Relaxed surfaces of Ta3AuAl2C (Fd-3m)

Miller indices refer to the conventional cell with roughly a = 11.8 Å. A slab's termination, or an adsorbate's site, needn't be the most stable one. Unless it was free, the lattice is the bulk crystal's, which may come from another functional.

A (211) slab (40 Al, 20 Au, 20 C and 60 Ta atoms), relaxed in r2SCAN with the first 52 atoms held:
140
Lattice="8.3692 0 0 0 20.5004 0 0 0 26.9799" pbc="T T F"
Ta 4.773 1.334 11.414
Ta 7.781 1.334 11.414
Ta 4.773 16.71 11.414
Ta 7.781 16.71 11.414
Al 4.842 8.273 11.454
Al 7.712 8.273 11.454
Al 2.092 15.107 11.523
Ta 2.092 3.043 11.603
Ta 2.092 8.168 11.603
Au 2.092 0 12.282
C 6.277 0 12.282
Al 6.277 5.93 12.282
C 2.092 10.25 12.282
Au 6.277 10.25 12.282
Al 6.277 14.57 12.282
Al 2.092 5.393 13.041
Ta 2.092 12.333 12.961
Ta 2.092 17.458 12.961
Al 4.842 12.227 13.11
Al 7.712 12.227 13.11
Ta 4.773 3.791 13.15
Ta 7.781 3.791 13.15
Ta 4.773 19.166 13.15
Ta 7.781 19.166 13.15
Au 0 6.833 13.49
Au 4.185 6.833 13.49
C 0 17.084 13.49
C 4.185 17.084 13.49
Ta 0.588 9.876 13.83
Ta 3.596 9.876 13.83
Ta 0.588 15.001 13.83
Ta 3.596 15.001 13.83
Al 0.657 1.44 13.87
Al 3.527 1.44 13.87
Al 6.277 8.273 13.939
Ta 6.277 1.334 14.019
Ta 6.277 16.71 14.019
Au 2.092 3.417 14.698
C 6.277 3.417 14.698
Al 2.092 7.737 14.698
C 2.092 13.667 14.698
Au 6.277 13.667 14.698
Al 2.092 19.597 14.698
Ta 6.277 5.499 15.377
Ta 6.277 10.624 15.377
Al 0.657 5.393 15.526
Al 3.527 5.393 15.526
Al 6.277 19.06 15.457
Ta 0.588 12.333 15.566
Ta 3.596 12.333 15.566
Ta 0.588 17.458 15.566
Ta 3.596 17.458 15.566
Al 6.277 19.575 7.54
C 2.092 3.587 7.779
Au 6.277 3.728 7.825
Al 4.821 5.731 8.019
Al 7.733 5.731 8.019
Ta 2.092 5.579 8.231
Al 2.092 19.094 8.151
Ta 2.092 10.447 8.399
C 4.271 10.173 8.5
C 8.283 10.173 8.5
Ta 4.809 12.23 8.568
Ta 7.745 12.23 8.568
Ta 4.818 17.526 8.556
Ta 7.736 17.526 8.556
Au 4.217 20.498 8.685
Au 8.336 20.498 8.685
Al 0.585 14.964 8.781
Al 3.599 14.964 8.781
Al 6.277 1.465 8.911
Ta 0.558 3.111 8.995
Ta 3.626 3.111 8.995
Ta 0.566 8.18 9.058
Ta 3.619 8.18 9.058
Ta 6.277 9.86 9.335
Ta 6.277 14.859 9.269
Al 2.092 12.854 9.529
Au 2.092 16.973 9.705
Al 2.092 0.891 9.799
Au 6.277 6.904 9.784
C 2.092 6.862 9.878
C 6.277 17.001 9.927
Ta 6.277 3.761 10.619
Ta 6.277 19.131 10.632
Ta 0.558 5.516 10.72
Ta 3.627 5.516 10.72
Al 6.277 12.255 10.735
Al 0.686 19.026 10.664
Al 3.499 19.026 10.664
Ta 0.574 10.683 10.753
Ta 3.611 10.683 10.753
C 0.001 3.416 11.045
C 4.184 3.416 11.045
Au 0.057 13.677 11.107
Au 4.128 13.677 11.107
C 0.011 10.249 15.902
C 4.173 10.249 15.902
Au 0.018 20.449 15.943
Au 4.167 20.449 15.943
Ta 4.742 3.041 16.21
Ta 7.811 3.041 16.21
Ta 4.74 8.13 16.182
Ta 7.814 8.13 16.182
Al 2.092 1.444 16.294
Ta 2.092 15.05 16.345
Al 4.858 15.1 16.336
Al 7.696 15.1 16.336
Ta 2.092 9.84 16.483
Al 6.277 0.913 17.031
C 2.092 17.188 17.048
C 6.277 6.852 17.093
Au 2.092 6.781 17.228
Al 6.277 12.753 17.208
Au 6.277 17.143 17.21
Ta 2.092 3.805 17.654
Ta 4.768 5.531 17.926
Ta 7.785 5.531 17.926
Ta 4.818 10.514 17.901
Ta 7.736 10.514 17.901
Ta 2.092 19.25 17.973
Al 2.092 12.005 18.137
Au 0.058 13.582 18.309
Au 4.126 13.582 18.309
Al 4.853 19.134 18.256
Al 7.701 19.134 18.256
Ta 0.652 16.604 18.432
Ta 3.532 16.604 18.432
Ta 0.536 1.439 18.514
Ta 3.648 1.439 18.514
C 0.072 3.553 18.467
C 4.113 3.553 18.467
Ta 6.277 3.182 18.603
Ta 6.277 8.202 18.682
Al 0.66 8.237 18.814
Al 3.525 8.237 18.814
Al 6.277 15.037 18.822
C 2.092 0.351 19.26
Au 6.277 0.506 19.435
Al 2.092 14.494 19.432

A (111) slab (16 Al, 8 Au, 8 C and 24 Ta atoms), relaxed in r2SCAN with the first 21 atoms held:
56
Lattice="8.3692 0 0 -4.1846 7.248 0 0 0 27.6637" pbc="T T F"
Ta 2.092 1.887 11.241
Ta 0.588 4.492 11.241
Ta 3.596 4.492 11.241
Al -2.092 4.383 12.843
Al -3.527 6.868 12.843
Al -0.657 6.868 12.843
Ta -0.588 2.076 12.949
Ta 4.773 2.076 12.949
Ta 2.092 6.719 12.949
Al 2.092 3.624 13.38
Au 2.092 1.208 14.283
C 6.277 1.208 14.283
Au 0 4.832 14.283
Au 4.185 4.832 14.283
Al -2.092 6.04 15.187
Ta 4.773 0.34 15.618
Ta 7.781 0.34 15.618
Ta 6.277 2.945 15.618
Al 0.657 2.796 15.723
Al 3.527 2.796 15.723
Al 2.092 5.281 15.723
Au 4.243 0.034 7.648
Au 8.311 0.034 7.648
Au 6.277 3.557 7.648
C 2.092 3.624 7.809
Al 6.277 1.208 8.172
Al 2.092 0.406 8.815
Ta 0.581 2.751 8.813
Ta 3.604 2.751 8.813
Al -0.695 5.233 8.815
Al 4.879 5.233 8.815
Ta 2.092 5.369 8.813
Ta 4.809 0.36 10.526
Ta 7.745 0.36 10.526
Ta 6.277 2.903 10.526
C 0.004 2.419 10.847
C 4.18 2.419 10.847
C 2.092 6.035 10.847
Au -2.092 6.04 10.856
Ta 2.092 0.583 17.267
Ta -0.542 5.145 17.267
Ta 4.726 5.145 17.267
C -0.001 0 17.672
C 4.185 0 17.672
C -2.092 3.623 17.672
Au 2.092 3.624 17.68
Ta -0.573 2.085 18.109
Ta 4.758 2.085 18.109
Ta 2.092 6.702 18.109
Ta -2.092 4.425 19.621
Ta -3.491 6.848 19.621
Ta -0.693 6.848 19.621
Al 2.092 2.026 19.845
Al 0.709 4.423 19.845
Al 3.476 4.423 19.845
Al 6.277 1.208 20.165

A (100) slab (16 Al, 8 Au, 8 C and 24 Ta atoms), relaxed in r2SCAN:
56
Lattice="8.3692 0 0 0 8.3692 0 0 0 26.7359" pbc="T T F"
Ta 4.819 2.397 7.819
Ta 7.735 5.972 7.819
Al 0.658 0.077 8.234
Al 3.527 8.292 8.234
Ta 6.277 0 8.653
Au 2.181 2.007 8.926
Au 2.003 6.362 8.926
C 6.416 2.125 8.965
C 6.138 6.244 8.965
Al 0.66 4.049 9.202
Al 3.524 4.32 9.202
Ta 6.277 4.185 9.619
Ta 4.702 1.504 10.438
Ta 7.858 1.573 10.417
Ta 4.696 6.796 10.417
Ta 7.852 6.865 10.438
Ta 2.092 0 11.274
Al 2.093 2.762 11.365
Al 2.092 5.607 11.365
C 0.019 0.028 11.886
Au 0.024 4.19 11.894
Au 4.161 4.179 11.894
C 4.166 8.341 11.886
Al 6.277 2.764 12.341
Al 6.276 5.606 12.341
Ta 6.277 0 12.487
Ta 0.601 1.502 13.377
Ta 3.595 1.491 13.359
Ta 0.59 6.878 13.359
Ta 3.583 6.867 13.377
Ta 2.092 4.185 14.249
Al 4.856 4.184 14.395
Al 7.698 4.185 14.395
C 2.12 2.073 14.85
Au 6.282 2.069 14.842
C 2.064 6.296 14.85
Au 6.272 6.3 14.842
Al 4.854 -0.001 15.371
Al 7.7 0.001 15.371
Ta 2.092 0 15.462
Ta 0.588 2.61 16.298
Ta 3.666 2.603 16.319
Ta 0.519 5.766 16.319
Ta 3.597 5.759 16.298
Ta 6.277 4.185 17.116
Al 6.142 1.432 17.534
Al 6.412 6.937 17.534
Au 0.085 0.089 17.81
C 4.218 4.046 17.771
C 8.336 4.324 17.771
Au 4.099 8.28 17.81
Ta 2.092 4.185 18.082
Al 2.169 1.434 18.502
Al 2.015 6.935 18.502
Ta 8.065 2.726 18.917
Ta 4.489 5.643 18.917

A (110) slab (24 Al, 12 Au, 12 C and 36 Ta atoms), relaxed in r2SCAN with the first 28 atoms held:
84
Lattice="8.3692 0 0 0 11.8359 0 0 0 26.019" pbc="T T F"
Au 0 0 11.635
Au 4.185 0 11.635
Ta 6.277 2.311 11.635
Al 0.657 2.494 11.635
Al 3.527 2.494 11.635
Ta 2.092 5.27 11.635
C 0 5.918 11.635
C 4.185 5.918 11.635
Ta 6.277 6.566 11.635
Al 4.842 9.342 11.635
Al 7.712 9.342 11.635
Ta 2.092 9.525 11.635
Al 2.092 0.465 13.069
Ta 4.773 4.438 13.139
Ta 7.781 4.438 13.139
Ta 0.588 7.397 13.139
Ta 3.596 7.397 13.139
Al 6.277 11.371 13.069
Au 2.092 2.959 13.727
C 6.277 2.959 13.727
C 2.092 8.877 13.727
Au 6.277 8.877 13.727
Ta 4.773 1.479 14.315
Ta 7.781 1.479 14.315
Ta 0.588 10.356 14.315
Ta 3.596 10.356 14.315
Al 2.092 5.453 14.384
Al 6.277 6.383 14.384
Al 0.717 3.403 7.242
Al 3.468 3.403 7.242
Al 4.901 8.433 7.242
Al 7.652 8.433 7.242
C 0 0 7.455
C 4.185 0 7.455
Au 0 5.918 7.525
Au 4.185 5.918 7.525
Ta 2.092 0.7 7.567
Ta 6.277 11.136 7.567
Ta 6.277 3.774 7.708
Ta 2.092 8.062 7.708
Ta 4.768 1.494 8.828
Ta 7.786 1.494 8.828
Al 2.092 5.413 8.809
Al 6.277 6.423 8.809
Ta 0.583 10.341 8.828
Ta 3.601 10.341 8.828
Au 2.092 2.978 9.565
C 6.277 2.952 9.59
C 2.092 8.883 9.59
Au 6.277 8.858 9.565
Ta 4.778 4.47 10.131
Ta 7.776 4.47 10.131
Ta 0.593 7.366 10.131
Ta 3.591 7.366 10.131
Al 2.092 0.455 10.212
Al 6.277 11.381 10.212
Au 0 5.918 15.744
Au 4.185 5.918 15.744
Ta 2.092 0.632 15.793
Ta 6.277 3.665 15.808
Ta 2.092 8.17 15.808
Ta 6.277 11.204 15.793
C 0 0 15.862
C 4.185 0 15.862
Al 0.688 3.448 15.856
Al 3.497 3.448 15.856
Al 4.872 8.388 15.856
Al 7.682 8.388 15.856
Ta 4.804 1.529 17.33
Ta 7.75 1.529 17.33
Ta 0.62 10.307 17.33
Ta 3.565 10.307 17.33
Au 2.092 2.895 17.961
C 6.277 3 18.042
C 2.092 8.836 18.042
Au 6.277 8.941 17.961
Ta 4.712 4.457 18.141
Ta 7.841 4.457 18.141
Ta 0.528 7.379 18.141
Ta 3.657 7.379 18.141
Al 2.092 0.489 18.566
Al 6.277 11.347 18.566
Al 2.092 5.258 18.83
Al 6.277 6.578 18.83

A (211) slab (40 Al, 20 Au, 20 C and 60 Ta atoms), relaxed in r2SCAN with the first 47 atoms held:
140
Lattice="8.3692 0 0 0 20.5004 0 0 0 26.3008" pbc="T T F"
C 0 3.417 11.074
C 4.185 3.417 11.074
Au 0 13.667 11.074
Au 4.185 13.667 11.074
Ta 4.773 1.334 11.414
Ta 7.781 1.334 11.414
Ta 4.773 16.71 11.414
Ta 7.781 16.71 11.414
Al 4.842 8.273 11.454
Al 7.712 8.273 11.454
Al 2.092 15.107 11.523
Ta 2.092 3.043 11.603
Ta 2.092 8.168 11.603
Au 2.092 0 12.282
C 6.277 0 12.282
Al 6.277 5.93 12.282
C 2.092 10.25 12.282
Au 6.277 10.25 12.282
Al 6.277 14.57 12.282
Al 2.092 5.393 13.041
Ta 2.092 12.333 12.961
Ta 2.092 17.458 12.961
Al 4.842 12.227 13.11
Al 7.712 12.227 13.11
Ta 4.773 3.791 13.15
Ta 7.781 3.791 13.15
Ta 4.773 19.166 13.15
Ta 7.781 19.166 13.15
Au 0 6.833 13.49
Au 4.185 6.833 13.49
C 0 17.084 13.49
C 4.185 17.084 13.49
Ta 0.588 9.876 13.83
Ta 3.596 9.876 13.83
Ta 0.588 15.001 13.83
Ta 3.596 15.001 13.83
Al 0.657 1.44 13.87
Al 3.527 1.44 13.87
Al 6.277 8.273 13.939
Ta 6.277 1.334 14.019
Ta 6.277 16.71 14.019
Au 2.092 3.417 14.698
C 6.277 3.417 14.698
Al 2.092 7.737 14.698
C 2.092 13.667 14.698
Au 6.277 13.667 14.698
Al 2.092 19.597 14.698
Al 6.277 7.789 7.528
Au 2.092 13.158 7.543
Al 6.277 19.574 7.528
C 6.277 13.351 7.7
C 2.092 3.541 7.79
Au 6.277 3.652 7.824
Al 4.806 5.674 7.975
Al 7.747 5.674 7.975
Al 2.092 19.082 8.163
Ta 2.092 5.51 8.284
Ta 2.092 10.488 8.385
C 4.223 10.198 8.537
C 8.331 10.198 8.537
Ta 4.726 12.276 8.466
Ta 7.828 12.276 8.466
Ta 4.804 17.538 8.565
Ta 7.75 17.538 8.565
Al 0.662 15.017 8.747
Al 3.523 15.017 8.747
Au 4.216 20.487 8.684
Au 8.338 20.487 8.684
Al 6.277 1.426 8.939
Ta 0.553 3.091 9.013
Ta 3.631 3.091 9.013
Ta 0.521 8.144 8.98
Ta 3.664 8.144 8.98
Ta 6.277 14.921 9.02
Ta 6.277 9.902 9.305
Al 2.092 0.883 9.8
Au 2.092 16.997 9.764
Au 6.277 6.773 9.941
C 2.092 6.883 9.859
Al 2.092 12.772 9.948
C 6.277 16.988 9.926
Ta 6.277 3.749 10.625
Ta 6.277 19.121 10.631
Ta 0.543 5.524 10.713
Ta 3.641 5.524 10.713
Al 6.277 12.225 10.689
Al 0.685 19.035 10.672
Al 3.499 19.035 10.672
Ta 0.566 10.63 10.773
Ta 3.619 10.63 10.773
Ta 6.277 10.673 15.299
Ta 6.277 5.488 15.353
Al 0.674 5.401 15.535
Al 3.51 5.401 15.535
Al 6.277 19.03 15.524
Ta 0.618 12.31 15.584
Ta 3.567 12.31 15.584
Ta 0.565 17.469 15.565
Ta 3.619 17.469 15.565
C 0 10.244 15.892
C 4.184 10.244 15.892
Au 4.245 20.492 15.879
Au 8.309 20.492 15.879
Ta 4.755 3 16.234
Ta 7.799 3 16.234
Ta 4.747 8.141 16.175
Ta 7.807 8.141 16.175
Al 2.092 1.406 16.257
Al 4.884 15.154 16.324
Al 7.67 15.154 16.324
Ta 2.092 15.033 16.374
Ta 2.092 9.838 16.473
C 2.092 17.151 17.02
C 6.277 6.829 17.083
Au 2.092 6.796 17.238
Al 6.277 12.792 17.248
Au 6.277 17.189 17.311
Al 6.277 0.827 17.468
Ta 2.092 3.817 17.644
Ta 2.092 19.255 17.722
Ta 4.753 5.535 17.92
Ta 7.801 5.535 17.92
Ta 4.837 10.537 17.877
Ta 7.717 10.537 17.877
Al 2.092 12.052 18.098
Au 0.131 13.693 18.217
Au 4.054 13.693 18.217
Al 4.765 19.175 18.202
Al 7.789 19.175 18.202
Ta 0.624 1.46 18.425
Ta 3.56 1.46 18.425
Ta 0.698 16.578 18.443
Ta 3.487 16.578 18.443
C 0.087 3.527 18.481
C 4.097 3.527 18.481
Ta 6.277 3.263 18.578
Ta 6.277 8.192 18.666
Al 0.645 8.254 18.803
Al 3.54 8.254 18.803
Al 6.277 15.044 18.918

A (111) slab (16 Al, 8 Au, 8 C and 24 Ta atoms), relaxed in r2SCAN with the first 18 atoms held:
56
Lattice="8.3692 0 0 -4.1846 7.248 0 0 0 28.5669" pbc="T T F"
Al -0.657 2.036 12.843
Al 4.842 2.036 12.843
Al 2.092 6.799 12.843
Ta 2.092 1.887 12.949
Ta 0.588 4.492 12.949
Ta 3.596 4.492 12.949
Al -2.092 6.04 13.38
Au 0 0 14.283
Au 4.185 0 14.283
Au -2.092 3.624 14.283
C 2.092 3.624 14.283
Al 6.277 1.208 15.187
Ta 0.588 2.756 15.618
Ta 3.596 2.756 15.618
Ta 2.092 5.361 15.618
Al 2.092 0.449 15.723
Al -0.657 5.212 15.723
Al 4.842 5.212 15.723
C -2.092 6.04 7.818
Al 2.092 3.624 8.379
Al 4.932 0.431 8.787
Al 7.622 0.431 8.787
Al 6.277 2.762 8.787
Ta 2.092 0.504 8.913
Ta -0.61 5.184 8.913
Ta 4.795 5.184 8.913
Ta 0.564 2.742 10.445
Ta 3.621 2.742 10.445
Ta 2.092 5.389 10.445
C 2.092 1.215 10.893
Au 6.277 1.208 10.932
C 0.006 4.828 10.893
C 4.178 4.828 10.893
Ta -2.092 4.268 11.251
Ta -3.627 6.926 11.251
Ta -0.558 6.926 11.251
Ta 4.734 0.317 17.283
Ta 7.82 0.317 17.283
Ta 6.277 2.989 17.283
C -0.008 2.412 17.707
C 4.192 2.412 17.707
Au -2.092 6.04 17.736
C 2.092 6.049 17.707
Ta 2.092 1.923 18.056
Ta 0.62 4.474 18.056
Ta 3.565 4.474 18.056
Ta -0.663 2.033 19.679
Ta 4.847 2.033 19.679
Ta 2.092 6.805 19.679
Al -2.092 4.397 19.815
Al -3.515 6.862 19.815
Al -0.669 6.862 19.815
Al 2.092 3.624 20.398
Au 2.092 1.297 20.951
Au 0.077 4.787 20.951
Au 4.107 4.787 20.951

A (311) slab (24 Al, 12 Au, 12 C and 36 Ta atoms), relaxed in r2SCAN with the first 36 atoms held:
84
Lattice="8.3692 0 0 -4.1846 13.8788 0 0 0 26.1919" pbc="T T F"
C 0 2.523 11.019
C 4.185 2.523 11.019
C -2.092 9.463 11.019
Au 2.092 9.463 11.019
Ta -2.092 11.632 11.325
Al 0.657 11.554 11.49
Al 3.527 11.554 11.49
Ta 6.277 2.247 11.605
Ta 0.588 0.532 11.716
Ta 3.596 0.532 11.716
Al 2.092 5.209 11.771
Al 6.277 4.812 12.612
Ta -0.588 9.364 12.608
Ta 4.773 9.364 12.608
Au 0 6.309 12.803
Au 4.185 6.309 12.803
C -2.092 13.248 12.803
Au 2.092 13.248 12.803
Ta 0.588 3.253 12.998
Ta 3.596 3.253 12.998
Al 2.092 7.805 12.994
Al -2.092 7.408 13.835
Ta -3.596 12.085 13.89
Ta -0.588 12.085 13.89
Ta 2.092 10.37 14.001
Al 4.842 1.063 14.116
Al 7.712 1.063 14.116
Ta 2.092 0.986 14.281
C 2.092 3.154 14.587
Au 6.277 3.154 14.587
C 0 10.094 14.587
C 4.185 10.094 14.587
Ta 2.092 5.323 14.894
Al -0.657 5.245 15.059
Al 4.842 5.245 15.059
Ta -2.092 9.817 15.173
Al 0.642 4.371 7.581
Al 3.543 4.371 7.581
C 6.277 2.177 7.752
Au 2.092 2.33 7.784
Ta 6.277 4.188 7.875
Al -2.092 11.578 8.223
Ta -0.724 6.896 8.313
Ta 4.908 6.896 8.313
Al 2.092 11.071 8.934
Ta -0.558 1.896 9.046
Ta 4.743 1.896 9.046
Al 2.092 0.248 9.224
Au 2.092 5.653 9.246
Au -0.036 12.61 9.267
Au 4.221 12.61 9.267
C 6.277 5.673 9.363
Ta -0.633 9.621 9.469
Ta 4.818 9.621 9.469
Al 2.092 13.691 10.174
Ta -0.528 4.539 10.332
Ta 4.713 4.539 10.332
Ta 2.092 2.781 10.528
Al 0.704 7.408 10.493
Al 3.481 7.408 10.493
Ta -2.092 7.298 10.822
Ta 0.545 8.077 15.212
Ta 3.64 8.077 15.212
Al 2.092 12.848 15.439
Ta 0.51 2.99 16.184
Ta 3.675 2.99 16.184
C 2.092 7.001 16.314
Au -4.085 13.845 16.301
Au -0.1 13.845 16.301
Au -2.092 6.978 16.504
Ta 0.638 10.793 16.489
Ta 3.547 10.793 16.489
Al -2.092 12.237 16.467
Al 6.277 1.458 16.674
Ta 6.277 4.198 17.346
Al 2.092 1.029 17.445
Ta 0.567 5.94 17.355
Ta 3.618 5.94 17.355
Ta 2.092 8.656 17.631
Al -0.63 8.685 17.791
Al 4.815 8.685 17.791
C -0.026 4.034 18.056
C 4.21 4.034 18.056
Ta 2.092 3.726 18.357

A (100) slab (16 Al, 8 Au, 8 C and 24 Ta atoms), relaxed in r2SCAN with the first 21 atoms held:
56
Lattice="8.3692 0 0 0 8.3692 0 0 0 25.9042" pbc="T T F"
C 2.092 2.092 11.057
Au 6.277 2.092 11.057
C 2.092 6.277 11.057
Au 6.277 6.277 11.057
Al 4.842 0 11.522
Al 7.712 0 11.522
Ta 2.092 0 11.704
Ta 0.588 2.68 12.536
Ta 3.596 2.68 12.536
Ta 0.588 5.689 12.536
Ta 3.596 5.689 12.536
Ta 6.277 4.185 13.368
Al 6.277 1.435 13.551
Al 6.277 6.934 13.551
Au 0 0 14.016
Au 4.185 0 14.016
C 0 4.185 14.016
C 4.185 4.185 14.016
Al 2.092 1.435 14.481
Al 2.092 6.934 14.481
Ta 2.092 4.185 14.663
Al 2.092 2.829 7.525
Al 2.092 5.54 7.525
Ta 2.092 0 7.809
Au 0.072 4.185 8.242
Au 4.112 4.185 8.242
C 0 0 8.272
C 4.184 0 8.272
Al 6.277 2.775 8.435
Al 6.277 5.594 8.435
Ta 6.277 0 8.931
Ta 0.521 1.596 9.574
Ta 3.664 1.596 9.574
Ta 0.521 6.773 9.574
Ta 3.664 6.773 9.574
Ta 2.092 4.185 10.53
Al 4.881 4.185 10.593
Al 7.672 4.185 10.593
Ta 4.73 2.687 15.487
Ta 7.824 2.687 15.487
Ta 4.73 5.682 15.487
Ta 7.824 5.682 15.487
Ta 6.277 0 16.176
Al 0.735 0 16.607
Al 3.449 0 16.607
C 6.277 2.113 16.862
C 6.277 6.256 16.862
Au 2.092 2.204 16.997
Au 2.092 6.165 16.997
Ta 6.277 4.185 17.534
Al 0.633 4.185 17.753
Al 3.552 4.185 17.753
Ta 4.917 1.471 18.313
Ta 7.637 1.471 18.313
Ta 4.917 6.898 18.313
Ta 7.637 6.898 18.313
